Relaxed structures from a DFT study of the aqueous equilibrium [Ga(C4H4O6)(H2O)4]⁺ ⇌ [Ga(C4H3O6)(H2O)3] + H2O + H⁺; ligand, in any protonation state: L-tartrate

They can include metastable forms and fragments. Learned potentials proposed many of the starting structures.

A dissolved species (4 C, 1 Ga, 12 H and 10 O atoms, charge +1, singlet), relaxed in B3LYP-D4 in a continuum of water:
27
pbc="F F F"
Ga -0.538 -0.029 -1.541
O -0.077 1.944 3.249
C -0.141 0.624 3.191
O -0.898 -0.015 3.892
C 0.812 -0.041 2.189
O 1.523 0.957 1.468
C 0.03 -0.957 1.24
O -0.941 -0.187 0.518
C 0.986 -1.629 0.238
O 0.837 -1.298 -1
O 1.834 -2.414 0.653
H 1.504 -0.665 2.773
H -0.473 -1.74 1.822
O -1.745 -1.676 -1.898
O 0.792 1.485 -1.106
O 0.215 -0.171 -3.435
O -1.982 1.041 -1.956
H 0.588 2.257 2.597
H 2.474 0.891 1.649
H -1.848 -0.453 0.743
H -1.29 -2.482 -2.196
H -2.47 -1.523 -2.529
H 1.13 1.431 -0.175
H 0.436 2.381 -1.222
H 1.185 -0.214 -3.506
H -0.073 0.541 -4.032
H -1.871 1.945 -1.627

A dissolved species (4 C, 1 Ga, 14 H and 11 O atoms, charge +1, singlet), relaxed in B3LYP-D4 in a continuum of water:
30
pbc="F F F"
Ga -1.861 0.932 0.268
O 1.524 -3.037 0.885
C 1.021 -2.253 -0.048
O -0.184 -2.214 -0.241
C 2.029 -1.425 -0.836
O 3.25 -2.13 -0.826
C 2.265 -0.005 -0.212
O 3.395 0.564 -0.825
C 1.028 0.877 -0.362
O 0.085 0.616 0.465
O 0.998 1.733 -1.261
H 1.638 -1.305 -1.86
H 2.491 -0.129 0.857
O -1.475 2.532 -0.934
O -1.699 -0.276 -1.391
O -3.685 1.238 0.148
O -1.668 2.065 1.986
O -2.056 -0.811 1.397
H 2.504 -3.001 0.852
H 3.961 -1.494 -1.023
H 3.111 1.01 -1.643
H -0.508 2.46 -1.186
H -1.596 3.395 -0.504
H -2.55 -0.614 -1.716
H -1.127 -1.06 -1.201
H -4.183 0.574 0.647
H -0.924 1.847 2.574
H -2.463 2.103 2.544
H -1.422 -1.497 1.097
H -1.897 -0.694 2.349

A dissolved species (4 C, 1 Ga, 14 H and 11 O atoms, charge +1, singlet), relaxed in B3LYP-D4 in a continuum of water:
30
pbc="F F F"
Ga -1.891 0.848 0.361
O 1.706 -3.403 0.223
C 1.145 -2.414 -0.449
O -0.065 -2.369 -0.588
C 2.108 -1.376 -1.016
O 3.37 -1.995 -1.141
C 2.254 -0.115 -0.093
O 3.415 0.582 -0.479
C 1.015 0.771 -0.192
O 0.03 0.415 0.544
O 1.03 1.726 -0.987
H 1.718 -1.059 -1.998
H 2.393 -0.446 0.946
O -1.483 2.39 -0.913
O -1.804 -0.429 -1.234
O -3.733 1.066 0.377
O -1.594 2.133 1.976
O -2.118 -0.756 1.649
H 2.683 -3.312 0.172
H 4.045 -1.291 -1.116
H 3.182 1.177 -1.215
H -0.49 2.361 -1.061
H -1.692 3.264 -0.544
H -1.147 -1.162 -1.096
H -2.656 -0.843 -1.452
H -4.011 1.763 -0.233
H -0.857 1.898 2.566
H -2.376 2.236 2.544
H -1.329 -0.99 2.167
H -2.849 -0.67 2.284

A dissolved species (4 C, 1 Ga, 12 H and 10 O atoms, charge +1, singlet), relaxed in B3LYP-D4 in a continuum of water:
27
pbc="F F F"
Ga -0.992 0.573 0.687
O 0.067 -0.483 1.95
C 1.298 -0.624 1.574
O 2.146 -1.256 2.207
C 1.66 0.064 0.235
O 0.618 0.859 -0.245
C 2.054 -1.02 -0.79
O 0.967 -1.913 -1.028
C 2.461 -0.349 -2.103
O 3.382 0.44 -2.18
O 1.74 -0.68 -3.166
H 2.567 0.665 0.43
H 2.93 -1.572 -0.419
O -2.705 0.2 1.716
O -1.516 -1.117 -0.36
O -2.031 1.765 -0.585
O -0.831 2.24 1.889
H -1.574 2.868 1.877
H -1.633 1.845 -1.471
H -3.234 0.968 1.993
H -0.671 -1.52 -0.695
H 1.25 -2.832 -0.903
H -2.969 1.543 -0.721
H -3.321 -0.433 1.307
H -2.073 -0.952 -1.139
H 1.061 -1.333 -2.887
H -0.648 2.052 2.826

A dissolved species (4 C, 1 Ga, 10 H and 9 O atoms, charge +1, singlet), relaxed in B3LYP-D4 in a continuum of water:
24
pbc="F F F"
Ga -0.08 1.084 -0.006
O -0.255 0.285 1.762
C 0.227 -0.913 1.892
O 0.117 -1.604 2.898
C 0.935 -1.458 0.641
O 1.444 -0.302 -0.047
C -0.02 -2.232 -0.295
O -0.3 -3.489 0.262
C -1.32 -1.488 -0.664
O -1.274 -0.205 -0.836
O -2.336 -2.158 -0.836
H 1.764 -2.114 0.933
H 0.525 -2.341 -1.256
O 1.143 2.53 0.686
O 0.464 1.738 -1.822
O -1.587 2.36 0.267
H 1.859 -0.531 -0.899
H -1.209 -3.72 -0.003
H 1.267 2.521 1.652
H 2.035 2.552 0.295
H 0.513 2.701 -1.959
H -0.056 1.375 -2.561
H -1.423 3.295 0.049
H -2.431 2.115 -0.153

A dissolved species (4 C, 1 Ga, 12 H and 10 O atoms, charge +1, singlet), relaxed in B3LYP-D4 in a continuum of water:
27
pbc="F F F"
Ga -1.046 0.491 0.66
O -0.14 -0.763 1.861
C 1.122 -0.884 1.595
O 1.889 -1.623 2.214
C 1.631 -0.022 0.414
O 0.656 0.859 -0.053
C 2.12 -0.96 -0.71
O 1.049 -1.78 -1.175
C 2.668 -0.116 -1.862
O 3.627 0.62 -1.737
O 2.026 -0.228 -3.017
H 2.519 0.521 0.786
H 2.946 -1.582 -0.334
O -2.859 0.027 1.453
O -1.483 -1.022 -0.663
O -1.922 1.878 -0.535
O -0.99 1.958 2.108
H -1.608 2.702 2
H -1.462 2.033 -1.379
H -3.409 0.764 1.774
H -0.617 -1.403 -0.965
H 1.336 -2.703 -1.253
H -2.86 1.739 -0.75
H -3.437 -0.543 0.917
H -1.954 -0.733 -1.463
H 1.295 -0.874 -2.908
H -1.097 1.645 3.023

A dissolved species (4 C, 1 Ga, 10 H and 9 O atoms, charge +1, singlet), relaxed in B3LYP-D4 in a continuum of water:
24
pbc="F F F"
Ga -0.15 1.028 -0.061
O -0.376 0.316 1.737
C 0.157 -0.849 1.952
O 0.031 -1.492 2.987
C 0.952 -1.418 0.767
O 1.435 -0.273 0.042
C 0.086 -2.29 -0.171
O -0.159 -3.528 0.442
C -1.23 -1.635 -0.641
O -1.245 -0.361 -0.868
O -2.198 -2.369 -0.832
H 1.799 -2.012 1.132
H 0.683 -2.421 -1.096
O 1.079 2.485 0.618
O 0.327 1.613 -1.918
O -1.697 2.27 0.108
H 1.913 -0.518 -0.772
H -1.042 -3.819 0.147
H 2.033 2.307 0.536
H 0.932 3.383 0.272
H 0.537 2.553 -2.061
H -0.287 1.345 -2.625
H -1.748 2.79 0.931
H -1.832 2.895 -0.627

A dissolved species (4 C, 1 Ga, 14 H and 11 O atoms, charge +1, singlet), relaxed in B3LYP-D4 in a continuum of water:
30
pbc="F F F"
Ga 0.507 -0.744 1.246
O -0.883 -0.023 0.09
C -1.22 -0.473 -1.069
O -1.117 -1.656 -1.431
C -1.797 0.565 -2.033
O -1.801 0.06 -3.351
C -1.078 1.945 -1.986
O -1.822 2.871 -1.221
C 0.357 1.84 -1.439
O 1.12 0.992 -1.973
O 0.648 2.578 -0.457
H -2.83 0.753 -1.686
H -1.016 2.287 -3.033
O 0.955 1.139 1.723
O 1.939 -0.705 -0.168
O -0.785 -0.812 2.797
O 1.92 -1.492 2.483
O -0.037 -2.61 0.763
H -1.76 -0.911 -3.29
H -1.204 3.199 -0.538
H 0.916 1.759 0.928
H 1.826 1.257 2.138
H 2.108 -1.56 -0.599
H 1.751 -0.037 -0.907
H -0.652 -0.161 3.508
H -0.901 -1.678 3.226
H 1.792 -1.345 3.437
H 2.842 -1.25 2.283
H -0.461 -2.528 -0.144
H 0.684 -3.26 0.702

A dissolved species (4 C, 1 Ga, 12 H and 10 O atoms, charge +1, singlet), relaxed in B3LYP-D4 in a continuum of water:
27
pbc="F F F"
Ga 0.991 0.7 -0.061
O -0.183 -2.26 -1.742
C -1.188 -1.948 -1.122
O -2.085 -2.868 -0.8
C -1.522 -0.505 -0.701
O -0.559 0.41 -1.081
C -1.866 -0.423 0.814
O -3.014 -1.212 1.077
C -0.712 -0.842 1.735
O -0.955 -1.597 2.678
O 0.462 -0.367 1.484
H -2.473 -0.282 -1.223
H -2.073 0.642 1.021
O 2.673 1.153 0.99
O 0.229 2.418 0.779
O 1.984 -0.893 -0.869
O 1.836 1.846 -1.539
H -2.749 -2.479 -0.174
H -2.857 -1.653 1.936
H 3.49 1.264 0.473
H 2.882 0.526 1.705
H -0.442 2.859 0.231
H 0.868 3.103 1.039
H 2.69 -0.677 -1.501
H 1.312 -1.438 -1.357
H 1.838 2.806 -1.38
H 1.423 1.718 -2.411

A dissolved species (4 C, 1 Ga, 12 H and 10 O atoms, charge +1, singlet), relaxed in B3LYP-D4 in a continuum of water:
27
pbc="F F F"
Ga -1.095 1.071 0.827
O -2.157 -0.262 -0.118
C -1.635 -1.36 -0.547
O -2.248 -2.243 -1.141
C -0.127 -1.535 -0.292
O 0.329 -0.453 0.531
C 0.638 -1.533 -1.623
O 0.29 -0.365 -2.336
C 2.137 -1.673 -1.348
O 2.859 -0.656 -1.795
O 2.598 -2.64 -0.775
H 0.035 -2.489 0.224
H 0.34 -2.437 -2.179
O -1.407 0.123 2.651
O -2.45 2.293 1.111
O -0.432 1.827 -0.958
O 0.473 2.033 1.748
H 0.212 2.553 -0.924
H 0.746 2.877 1.347
H -0.639 -0.254 3.114
H -2.138 3.063 1.608
H -0.062 1.138 -1.571
H 0.631 -0.398 -3.243
H 0.833 -0.771 1.299
H 0.333 2.218 2.693
H -1.869 0.682 3.299
H 3.805 -0.807 -1.601

A dissolved species (4 C, 1 Ga, 14 H and 11 O atoms, charge +1, singlet), relaxed in B3LYP-D4 in a continuum of water:
30
pbc="F F F"
Ga 0.5 -0.707 1.264
O -0.879 0.036 0.11
C -1.228 -0.412 -1.046
O -1.153 -1.599 -1.401
C -1.784 0.633 -2.015
O -1.803 0.12 -3.33
C -1.037 1.998 -1.978
O -1.757 2.944 -1.215
C 0.398 1.865 -1.437
O 1.141 0.999 -1.97
O 0.709 2.6 -0.46
H -2.813 0.846 -1.667
H -0.972 2.332 -3.028
O 1.002 1.163 1.727
O 1.925 -0.705 -0.159
O -0.773 -0.715 2.831
O 1.915 -1.406 2.528
O -0.087 -2.565 0.79
H -1.777 -0.851 -3.264
H -1.129 3.263 -0.537
H 0.972 1.781 0.93
H 1.88 1.259 2.133
H 2.067 -1.564 -0.591
H 1.75 -0.034 -0.899
H -0.51 -0.181 3.601
H -1.031 -1.589 3.171
H 2.736 -1.737 2.123
H 1.636 -2.071 3.183
H -0.515 -2.473 -0.115
H 0.62 -3.23 0.721

A dissolved species with 12 outer waters (4 C, 1 Ga, 36 H and 22 O atoms, charge +1, singlet), relaxed in B3LYP-D4 in a continuum of water:
63
pbc="F F F"
Ga -0.002 0.375 0.513
O 1.167 -0.825 1.606
C 2.402 -0.821 1.239
O 3.302 -1.428 1.834
C 2.706 -0.034 -0.05
O 1.625 0.761 -0.424
C 3.051 -1.06 -1.16
O 2.048 -2.05 -1.307
C 3.187 -0.318 -2.492
O 3.931 0.625 -2.666
O 2.414 -0.789 -3.467
H 3.61 0.571 0.138
H 4.025 -1.526 -0.941
O -1.642 -0.186 1.475
O -0.421 -1.204 -0.764
O -1.028 1.652 -0.719
O 0.283 1.838 1.844
H 0.165 2.789 1.555
H -0.378 2.32 -1.068
H -2.207 0.509 1.925
H 0.451 -1.609 -1.019
H 2.328 -2.927 -0.9
H -1.368 1.164 -1.529
H -2.248 -0.801 0.988
H -0.827 -0.844 -1.603
H 1.922 -1.561 -3.1
H -0.1 1.734 2.766
O -0.006 4.342 0.976
H 0.4 4.158 0.103
H -0.972 4.284 0.821
O 2.526 -3.977 2.483
H 2.771 -3.023 2.42
H 1.618 -3.979 2.822
O -0.745 1.445 4.247
H -1.674 1.467 3.941
H -0.502 0.489 4.312
O -2.662 3.438 0.661
H -2.247 2.776 0.064
H -3.394 3.828 0.159
O 0.06 0.402 -4.834
H 0.162 1.324 -5.117
H 0.92 0.164 -4.443
O -3.085 1.674 2.691
H -4.021 1.456 2.82
H -3.059 2.399 2.017
O 1.127 3.177 -1.318
H 1.398 3.374 -2.227
H 1.567 2.319 -1.062
O -1.638 0.088 -2.726
H -2.533 -0.301 -2.877
H -1.145 0.193 -3.576
O -3.022 -1.952 -0.058
H -2.135 -2.2 -0.385
H -3.378 -2.747 0.369
O 0.247 -1.142 4.206
H 0.604 -1.122 3.289
H -0.423 -1.842 4.197
O 2.748 -4.334 -0.226
H 2.611 -4.289 0.755
H 2.191 -5.066 -0.533
O -4.055 -1.155 -2.554
H -3.831 -1.451 -1.642
H -4.82 -0.569 -2.449

A dissolved species with 12 outer waters (4 C, 1 Ga, 36 H and 22 O atoms, charge +1, singlet), relaxed in B3LYP-D4 in a continuum of water:
63
pbc="F F F"
Ga -0.597 0.511 -0.397
O -2.13 -2.35 -2.142
C -3.036 -2.046 -1.376
O -3.909 -2.959 -0.992
C -3.251 -0.624 -0.83
O -2.292 0.272 -1.258
C -3.406 -0.643 0.718
O -4.55 -1.405 1.064
C -2.163 -1.18 1.433
O -2.312 -2.011 2.341
O -1.02 -0.741 1.058
H -4.244 -0.326 -1.219
H -3.532 0.409 1.026
O 1.221 0.661 0.355
O -1.205 2.064 0.732
O 0.15 -1.092 -1.523
O 0.043 1.74 -1.874
H -4.479 -2.591 -0.265
H -4.317 -1.913 1.867
H 1.982 0.482 -0.263
H 1.416 0.104 1.164
H -1.587 2.809 0.182
H -0.46 2.484 1.245
H 0.792 -0.849 -2.21
H -0.619 -1.532 -1.969
H 0.441 2.582 -1.505
H -0.713 2.029 -2.445
O 0.906 4.006 -0.78
H 1.023 3.85 0.189
H 1.704 4.464 -1.084
O 0.352 -2.974 2.75
H 0.544 -3.179 1.805
H -0.576 -2.656 2.731
O -1.964 4.12 -0.818
H -2.214 3.644 -1.64
H -1.024 4.353 -0.949
O -0.735 -4.81 -1.497
H -1.271 -4.058 -1.821
H -0.376 -5.222 -2.298
O 2.058 -0.815 2.401
H 2.722 -1.313 1.875
H 1.399 -1.505 2.66
O 0.855 3.346 1.889
H 1.602 2.807 2.275
H 0.655 4.037 2.537
O 3.504 -2.293 0.484
H 2.714 -2.846 0.274
H 4.254 -2.902 0.561
O 3.444 0.019 -0.935
H 3.562 -0.88 -0.536
H 3.555 -0.083 -1.892
O 2.902 1.876 2.849
H 2.602 0.944 2.859
H 3.548 1.911 2.102
O -2.41 2.311 -2.906
H -2.758 2.182 -3.8
H -2.593 1.477 -2.391
O 4.651 1.928 0.694
H 4.638 2.785 0.242
H 4.278 1.291 0.043
O 0.997 -3.288 0.05
H 0.731 -2.45 -0.382
H 0.498 -3.966 -0.463

A dissolved species (4 C, 1 Ga, 11 H and 10 O atoms, singlet), relaxed in B3LYP-D4 in a continuum of water:
26
pbc="F F F"
Ga 1.211 0.832 0.464
O 1.945 -0.907 -0.177
C 1.162 -1.581 -0.944
O 1.437 -2.678 -1.441
C -0.206 -0.924 -1.222
O -0.248 0.385 -0.709
C -1.328 -1.792 -0.62
O -1.017 -2.043 0.754
C -2.703 -1.095 -0.684
O -2.703 0.201 -0.446
O -3.733 -1.72 -0.884
H -0.35 -0.917 -2.317
H -1.4 -2.74 -1.17
O 0.202 2.616 0.931
O 0.127 0.007 2.054
O 2.69 1.211 1.525
O 2.052 1.896 -1.164
H 2.588 2.061 1.975
H 1.402 2.21 -1.815
H -0.096 3.116 0.151
H 0.694 -0.3 2.781
H -1.633 -2.694 1.126
H 2.59 2.668 -0.921
H -1.714 0.511 -0.44
H -0.596 2.465 1.467
H -0.373 -0.786 1.727

A dissolved species (4 C, 1 Ga, 9 H and 9 O atoms, singlet), relaxed in B3LYP-D4 in a continuum of water:
23
pbc="F F F"
Ga 0.156 -0.184 -0.901
O 0.521 1.683 -0.323
C 0.879 1.69 0.924
O 1.113 2.714 1.57
C 0.962 0.284 1.563
O 1.226 -0.678 0.578
C -0.369 -0.075 2.278
O -0.529 0.675 3.462
C -1.626 0.042 1.394
O -1.537 -0.247 0.139
O -2.685 0.372 1.941
H 1.753 0.302 2.33
H -0.281 -1.154 2.511
O 1.772 -0.229 -2.183
O -0.895 0.567 -2.472
O -0.272 -2.069 -1.559
H -1.488 0.815 3.573
H 2.528 -0.729 -1.83
H 1.622 -0.556 -3.087
H -0.981 -0.01 -3.251
H -0.583 1.429 -2.801
H -1.173 -2.379 -1.359
H -0.114 -2.265 -2.499

A dissolved species (4 C, 1 Ga, 11 H and 10 O atoms, singlet), relaxed in B3LYP-D4 in a continuum of water:
26
pbc="F F F"
Ga 0.758 -0.662 0.79
O 0.131 -1.455 -0.884
C -0.129 -0.558 -1.784
O -0.579 -0.825 -2.902
C 0.161 0.902 -1.38
O 0.707 0.992 -0.097
C -1.097 1.811 -1.539
O -1.109 2.416 -2.82
C -2.46 1.125 -1.289
O -3.339 1.302 -2.163
O -2.627 0.459 -0.224
H 0.879 1.28 -2.133
H -0.99 2.586 -0.759
O -1.114 -0.554 1.539
O 2.728 -1.09 0.285
O 0.811 -2.481 1.714
O 1.553 0.184 2.469
H -2.021 2.282 -3.149
H -1.707 -0.078 0.844
H -1.181 -0.047 2.364
H 3.348 -1.216 1.024
H 2.842 -1.859 -0.3
H 0.12 -2.625 2.383
H 1.653 -2.756 2.115
H 1.324 1.123 2.584
H 1.338 -0.256 3.31

A dissolved species (4 C, 1 Ga, 9 H and 9 O atoms, singlet), relaxed in B3LYP-D4 in a continuum of water:
23
pbc="F F F"
Ga 1.171 -0.262 0.34
O 0.777 1.579 -0.274
C -0.462 1.881 -0.489
O -0.851 2.941 -0.976
C -1.466 0.775 -0.118
O -0.884 -0.065 0.889
C -1.806 -0.152 -1.3
O -2.63 0.528 -2.214
C -0.583 -0.765 -2.012
O 0.456 -1.059 -1.312
O -0.684 -0.994 -3.221
H -2.394 1.224 0.258
H -2.34 -1.014 -0.854
O 1.506 0.546 2.242
O 0.991 -2.073 1.299
O 2.943 -0.489 -0.136
H -0.996 0.333 1.77
H -2.406 0.183 -3.098
H 2.157 0.068 2.784
H 1.798 1.473 2.225
H 1.827 -2.419 1.656
H 0.339 -2.133 2.018
H 3.538 -0.105 0.523

A dissolved species with 12 outer waters (4 C, 1 Ga, 33 H and 21 O atoms, singlet), relaxed in B3LYP-D4 in a continuum of water:
59
pbc="F F F"
Ga 0.221 -0.131 0.329
O 0.948 1.749 0.608
C 1.113 2.01 1.86
O 1.518 3.099 2.291
C 0.732 0.848 2.796
O 0.864 -0.365 2.114
C -0.729 0.986 3.294
O -0.86 2.056 4.204
C -1.779 1.1 2.175
O -1.581 0.462 1.072
O -2.795 1.766 2.403
H 1.388 0.886 3.68
H -0.948 0.022 3.792
O 1.955 -0.619 -0.615
O -0.479 0.438 -1.425
O -0.374 -2.027 0.145
H -1.761 2.409 4.088
H 2.783 -0.751 -0.049
H 1.896 -1.38 -1.214
H -1.224 -0.073 -1.861
H 0.176 0.7 -2.132
H -1.245 -2.262 0.593
H -0.45 -2.358 -0.805
O -3.109 0.765 -4.625
H -3.19 0.294 -5.469
H -2.306 1.337 -4.723
O -0.916 2.394 -4.74
H -0.611 2.636 -5.627
H -0.12 2.037 -4.279
O 2.679 -2.162 2.811
H 1.984 -1.465 2.64
H 2.323 -2.934 2.319
O -2.478 -0.862 -2.555
H -3.125 -0.76 -1.818
H -2.781 -0.298 -3.313
O -3.775 -0.566 -0.163
H -4.6 -0.096 0.028
H -3.053 -0.037 0.261
O 2.206 3.491 4.94
H 1.954 3.327 4.001
H 3.099 3.863 4.892
O -2.684 -2.657 1.24
H -3.271 -2.023 0.765
H -2.974 -3.539 0.961
O 4.075 -0.917 0.877
H 3.693 -1.44 1.635
H 4.747 -1.49 0.476
O 1.178 1.379 -3.262
H 1.852 0.786 -3.627
H 1.658 2.022 -2.671
O -0.624 -2.818 -2.346
H -0.975 -3.718 -2.428
H -1.375 -2.216 -2.571
O 2.18 3.08 -1.441
H 1.768 2.66 -0.646
H 3.134 3.044 -1.28
O 1.368 -4.029 1.172
H 0.784 -3.335 0.796
H 1.916 -4.318 0.427

A dissolved species with 12 outer waters (4 C, 1 Ga, 35 H and 22 O atoms, singlet), relaxed in B3LYP-D4 in a continuum of water:
62
pbc="F F F"
Ga 0.394 1.044 -0.478
O 1.436 -0.561 -1.077
C 0.772 -1.478 -1.66
O 1.269 -2.557 -2.037
C -0.724 -1.198 -1.854
O -1.03 0.125 -1.475
C -1.566 -2.212 -1.04
O -1.26 -2.179 0.349
C -3.064 -1.879 -1.123
O -3.375 -0.604 -1.034
O -3.921 -2.748 -1.208
H -0.952 -1.36 -2.923
H -1.418 -3.222 -1.443
O -0.901 2.566 -0.133
O -0.299 0.105 1.236
O 1.906 1.768 0.423
O 0.967 2.002 -2.228
H 1.671 2.075 1.32
H 0.194 2.199 -2.815
H -0.553 3.484 -0.338
H 0.413 -0.106 1.904
H -0.519 -2.818 0.591
H 1.482 2.826 -2.07
H -2.5 -0.067 -1.107
H -1.224 2.591 0.802
H -0.724 -0.762 0.977
O 0.037 4.987 -0.7
H -0.038 5.594 0.052
H 1.001 4.789 -0.783
O 0.624 -2.738 3.863
H -0.28 -2.648 4.201
H 0.93 -1.816 3.7
O 1.589 -0.273 3.105
H 2.388 -0.345 2.528
H 1.541 0.676 3.354
O 3.517 -0.256 1.166
H 4.405 0.079 1.357
H 2.998 0.518 0.799
O 2.499 3.901 -1.003
H 2.438 3.123 -0.37
H 3.435 4.116 -1.12
O -1.507 2.213 2.488
H -2.372 2.236 2.923
H -1.333 1.276 2.247
O 1.18 2.467 3.148
H 0.203 2.548 3.09
H 1.478 3.196 3.712
O -6.623 -1.979 -1.08
H -6.631 -1.028 -0.893
H -5.669 -2.209 -1.126
O 0.661 -3.71 1.26
H 1.542 -3.419 0.922
H 0.642 -3.42 2.203
O -1.388 1.836 -3.545
H -2.073 2.485 -3.323
H -1.436 1.155 -2.826
O 3.085 -2.873 0.169
H 2.655 -2.772 -0.705
H 3.255 -1.952 0.469
O -0.126 -4.369 -3.594
H 0.358 -3.716 -3.036
H 0.54 -4.705 -4.211
